Relaxed structures from a DFT study of a free-standing 1.87 nm thick (110) film of Ta (Im-3m); 8 atomic layers

They can include metastable forms, forms that only their symmetry keeps from distorting, and reference structures, such as a clean host or a free molecule. Many lattices were held, and may come from another functional.

A film (8 Ta atoms), relaxed in PBEsol:
8
Lattice="2.8655 0 0 -0.9551 2.7016 0 0 0 31.4" pbc="T T F"
Ta 0.955 1.351 7.756
Ta 0 0 9.949
Ta 0.955 1.351 12.257
Ta 0 0 14.547
Ta 0.955 1.351 16.853
Ta 0 0 19.143
Ta 0.955 1.351 21.451
Ta 0 0 23.644

A film (8 Ta atoms), relaxed in r2SCAN:
8
Lattice="2.8655 0 0 -0.9551 2.7016 0 0 0 31.4" pbc="T T F"
Ta 0.955 1.351 7.625
Ta 0 0 9.854
Ta 0.955 1.351 12.194
Ta 0 0 14.53
Ta 0.955 1.351 16.87
Ta 0 0 19.206
Ta 0.955 1.351 21.546
Ta 0 0 23.775
